Relaxed surfaces of LaNiGaGe2 (I4mm)

Miller indices refer to the conventional cell with roughly a = 4.3 Å, c = 10.0 Å. A slab's termination, or an adsorbate's site, needn't be the most stable one. Unless it was free, the lattice is the bulk crystal's, which may come from another functional.

A (112) slab with H added as an adsorbate (Ga3Ge6HLa3Ni3), relaxed in RPBE with the first 9 atoms held:
16
Lattice="5.9011 0 0 0 6.2616 0 0 0 22.2196" pbc="T T F"
Ga 1.81 0 6.532
Ge 3.936 1.623 6.97
Ge 3.936 4.639 6.97
La 0.971 3.131 7.116
Ni 5.594 0 7.794
Ga 3.304 3.131 9.224
La 2.581 0 9.676
Ge 5.514 1.565 9.687
Ge 5.514 4.696 9.687
Ni 1.231 3.116 10.371
Ga 5.125 0.085 12.189
La 4.161 3.215 12.258
Ge 1.155 4.525 12.344
Ge 1.293 1.698 12.41
Ni 2.832 6.147 12.727
H 3.749 5.26 13.617

A (112) slab with H added as an adsorbate (Ga3Ge6HLa3Ni3), relaxed in RPBE with the first 9 atoms held:
16
Lattice="5.9011 0 0 0 6.2616 0 0 0 22.2196" pbc="T T F"
Ga 1.81 0 6.532
Ge 3.936 1.623 6.97
Ge 3.936 4.639 6.97
La 0.971 3.131 7.116
Ni 5.594 0 7.794
Ga 3.304 3.131 9.224
La 2.581 0 9.676
Ge 5.514 1.565 9.687
Ge 5.514 4.696 9.687
Ni 1.224 3.131 10.364
Ga 5.17 0 12.22
La 4.188 3.131 12.244
Ge 1.256 1.723 12.383
Ge 1.256 4.538 12.383
Ni 2.861 0 12.708
H 3.988 0 13.78
